Relaxed structures: P4132 Ta3Al2C(100) on Ia-3 In2O3(100)

2 cells of Ta3Al2C(100) on 1 of In2O3(100), with [011] along [001]; the film is strained by +1.9% and +1.9% in the plane and −1.2% along its normal. The learned potential PET-MAD placed the film on the substrate, for up to three pairs of terminations. DFT then relaxed up to 6 Å on each side of the interface, with the rest of the substrate held and the rest of the film rigid, and the same atoms of each slab alone.

The interface (28 Al, 14 C, 64 In, 96 O and 42 Ta atoms), relaxed in r2SCAN+rVV10:
244
Lattice="10.1503 0 0 0 10.1503 0 0 0 48" pbc="T T F"
O 9.063 6.175 7.362
In 9.81 7.582 8.57
In 8.007 5.124 8.779
In 4.911 7.549 8.889
O 1.586 8.314 9.014
In 2.464 0.05 9.103
O 6.762 7.004 9.122
O 3.758 1.6 9.467
O 9.254 3.575 9.577
O 6.848 0.972 9.661
O 3.711 6.112 9.668
O 8.887 9.05 9.659
O 6.502 4.15 9.851
O 4.015 9.008 9.969
O 1.096 1.173 10.112
O 9.12 6.37 10.241
In 7.719 2.528 10.688
In 5.231 0.528 10.803
In 2.558 7.486 10.916
In 2.567 2.405 11.033
In 5.186 5.231 11.001
In 7.685 7.775 10.965
In 10.044 4.728 11.113
In 10.078 9.917 11.087
O 3.969 3.799 11.905
O 1.167 6.225 11.924
O 6.163 8.992 11.883
O 9.011 1.278 11.976
O 6.661 6.248 12.221
O 1.588 8.976 12.168
O 3.58 1.018 12.283
O 6.303 1.668 12.344
O 1.238 3.496 12.276
O 8.538 3.937 12.347
O 3.912 6.586 12.369
O 8.939 8.676 12.501
In 7.537 0.091 13.146
In 2.576 5.068 13.155
In 4.767 2.494 13.503
In 9.784 2.545 13.502
In 0.34 7.61 13.484
In 5.429 7.638 13.452
In 7.593 5.089 13.819
In 2.547 10.12 13.809
O 1.201 1.568 14.582
O 6.276 3.507 14.582
O 8.949 6.643 14.582
O 3.874 8.582 14.582
O 8.582 1.111 14.672
O 3.507 3.964 14.672
O 1.568 6.186 14.672
O 6.643 9.04 14.672
O 3.964 1.201 15.04
O 9.04 3.874 15.04
O 6.186 6.276 15.04
O 1.111 8.949 15.04
In 0 0.34 16.009
In 2.538 2.538 16.009
In 7.613 2.538 16.009
In 5.075 4.735 16.009
In 0 5.415 16.009
In 2.538 7.613 16.009
In 7.613 7.613 16.009
In 5.075 9.81 16.009
O 6.186 1.201 16.979
O 1.111 3.874 16.979
O 3.964 6.276 16.979
O 9.04 8.949 16.979
O 1.568 1.111 17.346
O 6.643 3.964 17.346
O 8.582 6.186 17.346
O 3.507 9.04 17.346
O 8.949 1.568 17.436
O 3.874 3.507 17.436
O 1.201 6.643 17.436
O 6.276 8.582 17.436
In 7.613 0 18.206
In 2.538 5.075 18.206
In 0.34 2.538 18.547
In 5.415 2.538 18.547
In 4.735 7.613 18.547
In 9.81 7.613 18.547
In 2.538 0 18.887
In 7.613 5.075 18.887
O 6.643 1.111 19.748
O 3.874 1.568 19.657
O 8.949 3.507 19.657
O 1.568 3.964 19.748
O 3.507 6.186 19.748
O 6.276 6.643 19.657
O 1.201 8.582 19.657
O 8.582 9.04 19.748
O 1.111 1.201 20.115
O 6.186 3.874 20.115
O 9.04 6.276 20.115
O 3.964 8.949 20.115
In 5.075 0.34 21.084
In 2.538 2.538 21.084
In 7.613 2.538 21.084
In 0 4.735 21.084
In 5.075 5.415 21.084
In 2.538 7.613 21.084
In 7.613 7.613 21.084
In 0 9.81 21.084
O 9.04 1.201 22.054
O 3.964 3.874 22.054
O 1.111 6.276 22.054
O 6.186 8.949 22.054
O 3.507 1.111 22.421
O 8.582 3.964 22.421
O 6.643 6.186 22.421
O 1.568 9.04 22.421
O 6.276 1.568 22.511
O 1.201 3.507 22.511
O 3.874 6.643 22.511
O 8.949 8.582 22.511
In 7.636 10.148 23.242
In 2.555 5.08 23.297
In 9.87 2.502 23.637
In 4.761 2.598 23.642
In 0.303 7.574 23.556
In 5.347 7.644 23.575
In 7.567 5.019 23.941
In 2.467 0.056 23.961
O 6.638 8.998 24.711
O 8.647 1.06 24.806
O 1.623 6.271 24.772
O 8.874 6.584 24.783
O 1.234 1.567 24.926
O 6.286 3.503 24.95
O 3.55 4.031 24.913
O 3.784 8.686 24.874
O 6.034 6.247 25.039
O 0.972 8.925 25.025
O 9.108 3.864 25.149
O 3.972 1.319 25.241
In 5.194 9.957 25.929
In 0.103 5.485 26.014
In 7.753 2.453 26.137
In 7.42 7.478 26.091
In 10.072 0.091 26.19
In 2.591 2.604 26.267
In 5.059 4.867 26.294
In 2.356 7.839 26.272
O 6.576 0.905 27.051
O 1.253 3.983 27.074
O 8.753 8.761 27.074
O 5.736 8.4 27.228
O 3.855 6.439 27.326
O 1.875 9.928 27.37
O 1 6.782 27.463
O 9.557 1.573 27.576
O 6.626 5.778 27.637
O 4.079 3.633 27.821
In 9.511 3.758 28.319
In 2.308 5.357 28.377
In 7.249 9.465 28.42
Al 4.855 7.474 28.46
In 6.728 2.346 28.926
O 3.473 8.561 28.945
O 2.346 2.103 28.956
Ta 2.29 0.057 29.222
Al 9.528 1.096 29.286
Ta 7.362 5.605 29.39
Ta 4.091 3.005 29.759
Ta 9.396 8.331 30.083
Al 5.089 0.395 30.256
Al 10.144 5.552 30.307
C 6.467 3.964 30.534
C 1.321 8.767 30.572
Ta 1.358 2.773 30.653
Ta 6.552 7.938 30.808
Al 7.713 0.422 31.049
Al 2.652 5.437 31.005
Ta 8.576 3.262 31.109
Ta 3.433 8.321 31.079
Ta 0.452 0.32 31.712
Ta 5.443 5.389 31.698
Al 3.3 1.111 31.919
Al 8.388 6.267 31.994
Ta 5.945 2.464 32.236
C 0.045 2.435 32.343
Ta 0.889 7.508 32.286
C 5.069 7.506 32.309
Al 3.344 3.622 32.654
Al 8.443 8.755 32.728
Ta 0.485 4.557 32.867
Ta 5.532 9.646 32.868
Ta 8.529 1.588 33.489
Ta 3.442 6.609 33.485
Al 7.677 4.405 33.672
Al 2.61 9.466 33.661
C 6.416 1.173 34.022
Ta 6.413 7.059 34.033
Ta 1.353 1.985 34.05
C 1.34 6.216 34.05
Al 5.143 4.416 34.393
Al 0.094 9.495 34.435
Ta 4.303 1.572 34.599
Ta 9.374 6.639 34.618
Ta 2.217 4.552 35.23
Ta 7.293 9.627 35.23
Al 9.508 3.686 35.416
Al 4.433 8.761 35.416
C 2.631 2.43 35.792
Ta 6.872 2.43 35.793
Ta 1.797 7.505 35.793
C 7.706 7.505 35.792
Al 9.51 1.17 36.153
Al 4.435 6.245 36.153
Ta 2.203 0.308 36.337
Ta 7.278 5.383 36.337
Ta 4.285 3.327 36.992
Ta 9.36 8.403 36.992
Al 5.139 0.436 37.138
Al 0.063 5.511 37.138
Ta 1.332 2.882 37.498
C 6.42 3.73 37.521
Ta 6.407 7.958 37.498
C 1.344 8.805 37.521
Al 7.677 0.399 37.927
Al 2.602 5.474 37.927
Ta 8.545 3.325 38.031
Ta 3.47 8.4 38.031
Ta 0.472 0.296 38.718
Ta 5.547 5.371 38.718
Al 3.374 1.213 38.905
Al 8.449 6.288 38.905
C 0.045 2.42 39.148
C 5.12 7.495 39.148
Ta 6.052 2.364 39.153
Ta 0.977 7.439 39.153
Al 3.31 3.886 39.884
Ta 0.364 4.467 39.854
Al 8.385 8.961 39.884
Ta 5.439 9.542 39.854
C 7.024 0.663 40.188
C 1.948 5.738 40.188
Ta 8.65 1.876 40.467
Ta 3.575 6.951 40.467
Al 7.543 4.4 40.608
Al 2.468 9.475 40.608
Ta 1.385 1.979 40.7
Ta 6.46 7.054 40.7

The strained slab of P4132 Ta3Al2C(100) alone (28 Al, 14 C and 42 Ta atoms), relaxed in r2SCAN+rVV10:
84
Lattice="10.1503 0 0 0 10.1503 0 0 0 25.6" pbc="T T F"
Al 9.683 1.278 7.065
Al 4.609 6.354 7.065
Ta 2.061 0.458 7.377
Ta 7.137 5.534 7.377
Al 4.942 0.466 7.924
Ta 4.358 3.411 7.878
Al 10.018 5.541 7.925
Ta 9.434 8.488 7.878
C 6.411 3.728 8.252
C 1.336 8.802 8.252
Ta 1.37 2.92 8.514
Ta 6.445 7.995 8.514
Al 7.67 0.493 8.614
Al 2.595 5.568 8.614
Ta 8.464 3.35 8.91
Ta 3.389 8.425 8.91
Ta 0.507 0.324 9.636
Ta 5.582 5.399 9.636
Al 3.307 1.248 9.728
Al 8.382 6.323 9.728
C 0.03 2.443 10.073
Ta 5.944 2.469 10.057
Ta 0.869 7.544 10.058
C 5.106 7.518 10.073
Al 3.32 3.77 10.472
Al 8.396 8.845 10.472
Ta 0.436 4.602 10.65
Ta 5.511 9.678 10.651
Ta 8.526 1.631 11.279
Ta 3.451 6.706 11.279
Al 7.686 4.456 11.462
Al 2.611 9.532 11.462
C 6.421 1.187 11.822
Ta 1.355 2.049 11.848
C 1.346 6.262 11.822
Ta 6.43 7.124 11.848
Al 5.161 4.453 12.246
Al 0.086 9.528 12.246
Ta 4.302 1.604 12.417
Ta 9.377 6.679 12.417
Ta 2.225 4.605 13.028
Ta 7.3 9.68 13.028
Al 9.515 3.74 13.214
Al 4.44 8.815 13.214
C 2.639 2.484 13.59
Ta 6.88 2.484 13.591
Ta 1.805 7.559 13.591
C 7.714 7.559 13.59
Al 9.518 1.224 13.951
Al 4.442 6.299 13.951
Ta 2.211 0.361 14.135
Ta 7.286 5.437 14.135
Ta 4.293 3.381 14.79
Ta 9.368 8.456 14.79
Al 5.146 0.49 14.936
Al 0.071 5.565 14.936
Ta 1.34 2.936 15.296
C 6.427 3.784 15.32
Ta 6.415 8.011 15.296
C 1.352 8.859 15.32
Al 7.684 0.452 15.725
Al 2.609 5.528 15.725
Ta 8.553 3.378 15.829
Ta 3.478 8.454 15.829
Ta 0.479 0.349 16.517
Ta 5.555 5.424 16.517
Al 3.382 1.267 16.704
Al 8.457 6.342 16.704
C 0.052 2.473 16.946
C 5.128 7.548 16.946
Ta 6.06 2.417 16.951
Ta 0.985 7.493 16.951
Al 3.318 3.939 17.682
Ta 0.372 4.521 17.652
Al 8.393 9.015 17.682
Ta 5.447 9.596 17.652
C 7.031 0.716 17.987
C 1.956 5.791 17.987
Ta 8.658 1.93 18.265
Ta 3.583 7.005 18.265
Al 7.551 4.454 18.407
Al 2.475 9.529 18.407
Ta 1.392 2.033 18.499
Ta 6.467 7.108 18.499

The interface (28 Al, 14 C, 64 In, 96 O and 42 Ta atoms), relaxed in r2SCAN+rVV10:
244
Lattice="10.1503 0 0 0 10.1503 0 0 0 48" pbc="T T F"
O 6.409 3.886 7.077
O 8.836 6.259 7.076
In 5.575 2.577 8.285
In 7.619 5.078 8.309
In 9.663 7.572 8.286
In 2.544 0 8.838
O 3.721 1.761 8.979
O 1.368 8.387 8.977
O 6.556 1.081 9.344
O 8.963 3.626 9.32
O 6.267 6.527 9.317
O 8.681 9.07 9.34
O 1.162 1.143 9.824
O 3.92 9.009 9.829
O 6.185 3.774 9.927
O 9.039 6.376 9.924
In 7.704 2.471 10.589
In 7.526 7.684 10.587
In 5.189 0.315 10.691
In 2.545 2.448 10.741
In 2.536 7.704 10.741
In 10.041 9.839 10.691
In 9.93 4.764 10.772
In 5.3 5.39 10.769
O 3.901 3.886 11.604
O 1.177 6.267 11.606
O 9.044 1.218 11.691
O 6.186 8.935 11.691
O 1.169 3.529 11.944
O 3.909 6.622 11.944
O 3.561 1.08 11.996
O 1.516 9.072 11.996
O 6.309 1.545 12.148
O 8.54 3.906 12.123
O 6.691 6.246 12.122
O 8.921 8.608 12.147
In 7.613 0.001 12.907
In 2.538 5.075 12.852
In 4.769 2.532 13.21
In 9.796 2.534 13.227
In 0.306 7.62 13.211
In 5.43 7.617 13.226
In 2.538 0 13.57
In 7.613 5.076 13.6
O 1.201 1.568 14.328
O 6.276 3.507 14.328
O 8.949 6.643 14.328
O 3.874 8.582 14.328
O 8.582 1.111 14.418
O 3.507 3.964 14.418
O 1.568 6.186 14.418
O 6.643 9.04 14.418
O 3.964 1.201 14.786
O 9.04 3.874 14.786
O 6.186 6.276 14.786
O 1.111 8.949 14.786
In 0 0.34 15.755
In 2.538 2.538 15.755
In 7.613 2.538 15.755
In 5.075 4.735 15.755
In 0 5.415 15.755
In 2.538 7.613 15.755
In 7.613 7.613 15.755
In 5.075 9.81 15.755
O 6.186 1.201 16.725
O 1.111 3.874 16.725
O 3.964 6.276 16.725
O 9.04 8.949 16.725
O 1.568 1.111 17.092
O 6.643 3.964 17.092
O 8.582 6.186 17.092
O 3.507 9.04 17.092
O 8.949 1.568 17.182
O 3.874 3.507 17.182
O 1.201 6.643 17.182
O 6.276 8.582 17.182
In 7.613 0 17.953
In 2.538 5.075 17.953
In 0.34 2.538 18.293
In 5.415 2.538 18.293
In 4.735 7.613 18.293
In 9.81 7.613 18.293
In 2.538 0 18.633
In 7.613 5.075 18.633
O 3.874 1.568 19.404
O 8.949 3.507 19.404
O 6.276 6.643 19.404
O 1.201 8.582 19.404
O 6.643 1.111 19.494
O 1.568 3.964 19.494
O 3.507 6.186 19.494
O 8.582 9.04 19.494
O 1.111 1.201 19.861
O 6.186 3.874 19.861
O 9.04 6.276 19.861
O 3.964 8.949 19.861
In 5.075 0.34 20.83
In 2.538 2.538 20.83
In 7.613 2.538 20.83
In 0 4.735 20.83
In 5.075 5.415 20.83
In 2.538 7.613 20.83
In 7.613 7.613 20.83
In 0 9.81 20.83
O 9.04 1.201 21.8
O 3.964 3.874 21.8
O 1.111 6.276 21.8
O 6.186 8.949 21.8
O 3.507 1.111 22.167
O 8.582 3.964 22.167
O 6.643 6.186 22.167
O 1.568 9.04 22.167
O 6.276 1.568 22.257
O 1.201 3.507 22.257
O 3.874 6.643 22.257
O 8.949 8.582 22.257
In 2.519 5.078 22.99
In 7.627 10.136 22.973
In 4.733 2.555 23.32
In 9.834 2.52 23.37
In 0.304 7.598 23.363
In 5.445 7.637 23.386
In 7.601 5.062 23.708
In 2.571 10.137 23.7
O 8.686 1.035 24.475
O 1.25 1.558 24.519
O 6.235 3.57 24.482
O 3.468 3.973 24.489
O 3.972 8.66 24.541
O 6.736 9.007 24.52
O 1.515 6.146 24.636
O 8.945 6.588 24.552
O 4.004 1.207 24.886
O 1.132 8.892 24.884
O 8.915 3.769 24.983
O 6.219 6.289 25.017
In 2.635 7.565 25.724
In 7.455 2.22 25.772
In 4.982 4.78 25.78
In 5.431 0.042 25.892
In 0.017 0.261 25.851
In 2.646 2.51 25.901
In 10.088 5.262 25.872
In 7.64 7.654 25.981
O 1.248 3.933 26.816
O 3.831 6.205 26.914
O 8.969 9.03 26.867
O 4.166 3.433 27.136
O 1.586 0.927 27.235
O 8.992 1.636 27.247
O 6.11 8.659 27.2
O 8.933 6.33 27.414
O 2.835 8.56 27.49
O 4.21 0.856 27.916
In 2.936 4.697 28.247
Al 2.687 10.097 28.231
In 7.84 10.149 28.212
In 0.434 2.443 28.3
In 4.606 7.675 28.409
Ta 9.209 6.683 29.297
O 10.027 4.875 29.524
Al 6.602 5.665 29.557
O 0.875 7.345 29.642
Ta 4.502 1.441 29.726
Al 2.349 6.566 30.429
Ta 6.57 8.7 30.372
Al 7.285 1.575 30.502
Ta 1.483 3.759 30.456
C 8.63 8.369 30.653
C 3.613 3.169 30.758
Ta 8.696 4.183 30.936
Ta 3.735 9.157 31.02
Al 9.973 1.486 31.155
Ta 5.668 3.71 31.343
Al 4.91 6.514 31.29
Ta 0.522 8.65 31.282
Ta 2.68 1.554 32.012
Ta 7.848 6.662 32.039
Al 5.601 0.676 32.215
Al 0.505 5.793 32.334
C 2.235 9.606 32.467
Ta 8.222 9.607 32.528
Ta 3.145 4.52 32.556
C 7.354 4.549 32.581
Al 0.473 3.24 32.973
Al 5.611 8.33 32.991
Ta 2.717 7.484 33.118
Ta 7.797 2.425 33.152
Ta 0.622 0.312 33.727
Ta 5.711 5.384 33.764
Al 4.865 2.543 33.922
Al 9.924 7.661 33.922
C 8.664 0.744 34.308
Ta 8.673 4.981 34.34
C 3.594 5.82 34.312
Ta 3.598 10.031 34.285
Al 2.34 2.537 34.688
Al 7.424 7.622 34.712
Ta 6.55 0.322 34.88
Ta 1.485 5.404 34.907
Ta 9.543 2.405 35.501
Ta 4.468 7.48 35.501
Al 6.683 3.27 35.687
Al 1.608 8.345 35.687
Ta 4.048 4.526 36.064
C 9.957 4.526 36.063
C 4.881 9.601 36.063
Ta 9.123 9.601 36.064
Al 1.61 0.711 36.424
Al 6.685 5.786 36.424
Ta 4.454 1.574 36.608
Ta 9.529 6.649 36.608
Ta 1.461 3.629 37.263
Ta 6.536 8.704 37.263
Al 7.389 1.445 37.409
Al 2.314 6.52 37.409
C 3.595 3.226 37.792
Ta 8.658 4.074 37.769
C 8.67 8.301 37.792
Ta 3.583 9.149 37.769
Al 9.927 1.482 38.198
Al 4.852 6.558 38.198
Ta 5.721 3.632 38.302
Ta 0.646 8.707 38.302
Ta 2.722 1.586 38.989
Ta 7.798 6.661 38.989
Al 5.625 0.668 39.176
Al 0.55 5.743 39.176
C 7.371 4.537 39.419
Ta 3.228 4.593 39.424
C 2.295 9.612 39.419
Ta 8.303 9.668 39.424
Ta 7.69 2.489 40.125
Ta 2.615 7.565 40.125
Al 0.486 3.071 40.155
Al 5.561 8.146 40.155
C 9.274 1.219 40.459
C 4.199 6.294 40.459
Ta 0.75 0.005 40.738
Ta 5.826 5.08 40.738
Al 4.718 2.557 40.879
Al 9.793 7.632 40.879
Ta 8.71 4.978 40.971
Ta 3.635 10.053 40.971

The interface (28 Al, 14 C, 64 In, 96 O and 42 Ta atoms), relaxed in r2SCAN+rVV10:
244
Lattice="10.1503 0 0 0 10.1503 0 0 0 48" pbc="T T F"
O 9.063 6.175 7.119
In 9.81 7.582 8.328
In 8.007 5.124 8.537
In 4.911 7.549 8.646
O 1.586 8.314 8.771
In 2.464 0.05 8.86
O 6.762 7.004 8.88
O 3.758 1.6 9.224
O 9.254 3.575 9.334
O 6.848 0.972 9.418
O 3.711 6.112 9.425
O 8.887 9.05 9.416
O 6.502 4.15 9.608
O 4.015 9.008 9.726
O 1.096 1.173 9.869
O 9.12 6.37 9.998
In 7.719 2.528 10.445
In 5.231 0.528 10.56
In 2.558 7.486 10.673
In 7.685 7.775 10.722
In 2.567 2.405 10.79
In 5.186 5.231 10.758
In 10.078 9.917 10.844
In 10.044 4.728 10.87
O 6.163 8.992 11.641
O 9.011 1.278 11.733
O 3.969 3.799 11.662
O 1.167 6.225 11.681
O 1.588 8.976 11.925
O 3.58 1.018 12.041
O 1.238 3.496 12.033
O 6.661 6.248 11.978
O 6.303 1.668 12.101
O 8.538 3.937 12.104
O 3.912 6.586 12.126
O 8.939 8.676 12.258
In 7.537 0.091 12.904
In 2.576 5.068 12.912
In 0.34 7.61 13.241
In 5.429 7.638 13.21
In 4.767 2.494 13.261
In 9.784 2.545 13.259
In 7.593 5.089 13.577
In 2.547 10.12 13.566
O 1.201 1.568 14.34
O 6.276 3.507 14.34
O 8.949 6.643 14.34
O 3.874 8.582 14.34
O 8.582 1.111 14.43
O 3.507 3.964 14.43
O 1.568 6.186 14.43
O 6.643 9.04 14.43
O 3.964 1.201 14.797
O 9.04 3.874 14.797
O 6.186 6.276 14.797
O 1.111 8.949 14.797
In 0 0.34 15.766
In 2.538 2.538 15.766
In 7.613 2.538 15.766
In 5.075 4.735 15.766
In 0 5.415 15.766
In 2.538 7.613 15.766
In 7.613 7.613 15.766
In 5.075 9.81 15.766
O 6.186 1.201 16.736
O 1.111 3.874 16.736
O 3.964 6.276 16.736
O 9.04 8.949 16.736
O 1.568 1.111 17.103
O 6.643 3.964 17.103
O 8.582 6.186 17.103
O 3.507 9.04 17.103
O 8.949 1.568 17.193
O 3.874 3.507 17.193
O 1.201 6.643 17.193
O 6.276 8.582 17.193
In 7.613 0 17.964
In 2.538 5.075 17.964
In 0.34 2.538 18.304
In 5.415 2.538 18.304
In 4.735 7.613 18.304
In 9.81 7.613 18.304
In 2.538 0 18.644
In 7.613 5.075 18.644
O 3.874 1.568 19.415
O 8.949 3.507 19.415
O 6.276 6.643 19.415
O 1.201 8.582 19.415
O 6.643 1.111 19.505
O 1.568 3.964 19.505
O 3.507 6.186 19.505
O 8.582 9.04 19.505
O 1.111 1.201 19.872
O 6.186 3.874 19.872
O 9.04 6.276 19.872
O 3.964 8.949 19.872
In 5.075 0.34 20.841
In 2.538 2.538 20.841
In 7.613 2.538 20.841
In 0 4.735 20.841
In 5.075 5.415 20.841
In 2.538 7.613 20.841
In 7.613 7.613 20.841
In 0 9.81 20.841
O 9.04 1.201 21.811
O 3.964 3.874 21.811
O 1.111 6.276 21.811
O 6.186 8.949 21.811
O 3.507 1.111 22.178
O 8.582 3.964 22.178
O 6.643 6.186 22.178
O 1.568 9.04 22.178
O 6.276 1.568 22.268
O 1.201 3.507 22.268
O 3.874 6.643 22.268
O 8.949 8.582 22.268
In 7.62 0.01 22.996
In 2.504 5.096 23.011
In 4.737 2.536 23.333
In 9.839 2.527 23.367
In 0.327 7.625 23.404
In 5.396 7.643 23.358
In 7.662 5.115 23.704
In 2.525 10.145 23.726
O 8.62 1.1 24.532
O 6.283 3.554 24.45
O 3.444 3.927 24.476
O 6.64 9.063 24.5
O 1.177 1.526 24.566
O 1.527 6.219 24.606
O 3.84 8.599 24.616
O 8.955 6.684 24.687
O 3.978 1.179 24.925
O 9.101 3.923 24.948
O 6.244 6.322 24.889
O 1.092 8.959 25.026
In 4.981 4.859 25.658
In 7.667 2.504 25.794
In 2.554 2.498 25.853
In 7.542 7.698 25.938
In 5.151 9.833 25.85
In 10.069 0.286 26.016
In 0.035 5.446 25.974
In 2.467 7.651 26.01
O 3.813 6.248 26.648
O 6.289 1.175 26.825
O 1.25 3.929 26.912
O 8.868 8.981 26.97
O 3.999 3.452 27.075
O 6.043 8.486 27.2
O 9.001 1.69 27.261
O 1.725 1.089 27.358
O 1.206 6.604 27.548
In 5.892 3.126 27.935
O 8.758 5.95 27.897
In 2.836 5.001 27.988
O 2.909 8.863 28.041
In 7.342 9.846 28.203
In 0.131 2.917 28.366
Al 0.004 6.694 28.904
Ta 2.378 0.354 28.996
Ta 7.52 5.229 29.291
Ta 2.736 7.694 29.664
Al 5.032 1.202 29.758
O 0.474 5.112 29.799
Ta 7.831 2.345 29.905
C 3.667 5.856 29.91
Al 5.642 7.221 30.316
Ta 4.956 4.315 30.424
Ta 0.021 9.211 30.416
C 9 0.732 30.468
Al 0.582 1.935 30.711
C 2.075 9.181 30.949
C 7.035 3.956 31.037
Ta 1.984 4.965 31.076
Ta 7.137 9.952 31.093
Al 8.261 7.265 31.193
Al 3.205 2.26 31.34
Ta 9.16 4.399 31.415
Ta 4.13 9.475 31.554
Ta 6.129 2.277 32.219
Ta 1.23 7.447 32.226
Al 4.018 6.584 32.31
Al 8.966 1.468 32.474
Ta 1.584 0.21 32.736
C 0.66 5.349 32.677
Ta 6.592 5.283 32.693
C 5.767 0.153 32.775
Al 3.982 4.023 33.113
Al 9.069 8.987 33.077
Ta 1.086 3.156 33.23
Ta 6.223 8.182 33.259
Ta 4.104 1.067 33.928
Ta 9.19 6.147 33.868
Al 8.314 3.333 34.097
Al 3.27 8.36 34.097
C 1.99 1.519 34.447
Ta 2.014 5.726 34.442
Ta 7.077 0.629 34.465
C 7.071 6.547 34.458
Al 5.816 3.283 34.845
Al 0.741 8.358 34.845
Ta 10.025 1.06 35.028
Ta 4.95 6.135 35.028
Ta 2.874 3.144 35.646
Ta 7.95 8.219 35.646
Al 0.021 4 35.813
Al 5.096 9.075 35.813
Ta 2.437 0.188 36.187
C 8.366 0.187 36.213
C 3.291 5.262 36.213
Ta 7.512 5.264 36.187
Al 5.089 1.453 36.589
Al 0.014 6.528 36.589
Ta 7.933 2.308 36.775
Ta 2.858 7.383 36.775
Ta 4.946 4.384 37.391
Ta 10.021 9.459 37.391
Al 0.703 2.169 37.583
Al 5.778 7.244 37.583
C 7.088 3.961 37.945
C 2.013 9.036 37.945
Ta 1.991 4.797 37.951
Ta 7.066 9.872 37.951
Al 3.224 2.181 38.336
Al 8.299 7.256 38.336
Ta 9.218 4.394 38.442
Ta 4.143 9.469 38.442
Ta 6.237 2.253 39.139
Ta 1.162 7.328 39.139
Al 9.065 1.438 39.423
Al 3.99 6.513 39.423
Ta 1.553 0.252 39.508
Ta 6.628 5.327 39.508
C 5.832 0.188 39.754
C 0.757 5.263 39.754
Ta 1.071 3.224 40.163
Al 4.091 3.807 40.171
Ta 6.146 8.299 40.163
Al 9.166 8.882 40.171
Ta 4.074 0.941 40.677
Ta 9.149 6.016 40.677
Al 8.206 3.455 40.956
Al 3.131 8.53 40.956

The strained slab of P4132 Ta3Al2C(100) alone (28 Al, 14 C and 42 Ta atoms), relaxed in r2SCAN+rVV10:
84
Lattice="10.1503 0 0 0 10.1503 0 0 0 25.6" pbc="T T F"
Ta 2.685 0.318 7.11
Ta 7.76 5.393 7.109
Al 5.335 1.403 7.22
Al 0.26 6.478 7.22
Ta 7.926 2.44 7.364
Ta 2.851 7.515 7.364
C 9.078 0.799 7.55
C 4.003 5.874 7.55
Al 0.749 2.127 7.929
Ta 5.25 4.303 7.929
Al 5.824 7.202 7.929
Ta 0.175 9.378 7.929
C 7.297 4.041 8.593
Ta 2.264 4.96 8.638
C 2.222 9.116 8.593
Ta 7.339 10.035 8.638
Al 3.4 2.281 8.849
Al 8.475 7.356 8.849
Ta 9.437 4.398 9.042
Ta 4.362 9.473 9.042
Ta 6.487 2.395 9.775
Ta 1.412 7.47 9.775
Al 9.288 1.5 9.858
Al 4.213 6.575 9.858
C 5.985 0.261 10.241
C 0.91 5.335 10.241
Ta 1.772 0.282 10.271
Ta 6.848 5.357 10.272
Al 4.226 4.038 10.62
Al 9.301 9.113 10.62
Ta 1.351 3.181 10.804
Ta 6.426 8.257 10.804
Ta 4.366 1.093 11.453
Ta 9.441 6.169 11.453
Al 8.587 3.331 11.629
Al 3.512 8.406 11.629
Ta 7.345 0.672 11.986
C 2.254 1.554 12.004
Ta 2.27 5.747 11.986
C 7.329 6.629 12.004
Al 6.063 3.331 12.389
Al 0.988 8.406 12.389
Ta 0.122 1.108 12.572
Ta 5.197 6.183 12.572
Ta 3.121 3.192 13.19
Ta 8.196 8.267 13.19
Al 0.267 4.048 13.357
Al 5.343 9.123 13.357
Ta 2.684 0.236 13.731
Ta 7.759 5.312 13.731
C 8.613 0.235 13.757
C 3.538 5.31 13.757
Al 5.335 1.501 14.133
Al 0.26 6.576 14.133
Ta 8.18 2.356 14.319
Ta 3.105 7.431 14.319
Ta 5.193 4.432 14.935
Ta 0.118 9.507 14.935
Al 0.95 2.217 15.126
Al 6.025 7.292 15.126
C 7.335 4.009 15.489
Ta 2.237 4.845 15.495
C 2.259 9.084 15.489
Ta 7.313 9.92 15.495
Al 3.471 2.229 15.88
Al 8.546 7.304 15.88
Ta 9.465 4.442 15.986
Ta 4.39 9.517 15.986
Ta 6.484 2.301 16.683
Ta 1.409 7.376 16.683
Al 9.312 1.486 16.967
Al 4.236 6.561 16.967
Ta 1.8 0.3 17.052
Ta 6.875 5.375 17.052
C 6.079 0.236 17.298
C 1.004 5.311 17.298
Ta 1.318 3.272 17.707
Al 4.338 3.855 17.715
Ta 6.393 8.347 17.707
Al 9.413 8.93 17.715
Ta 4.321 0.989 18.221
Ta 9.396 6.064 18.221
Al 8.453 3.503 18.5
Al 3.377 8.578 18.5
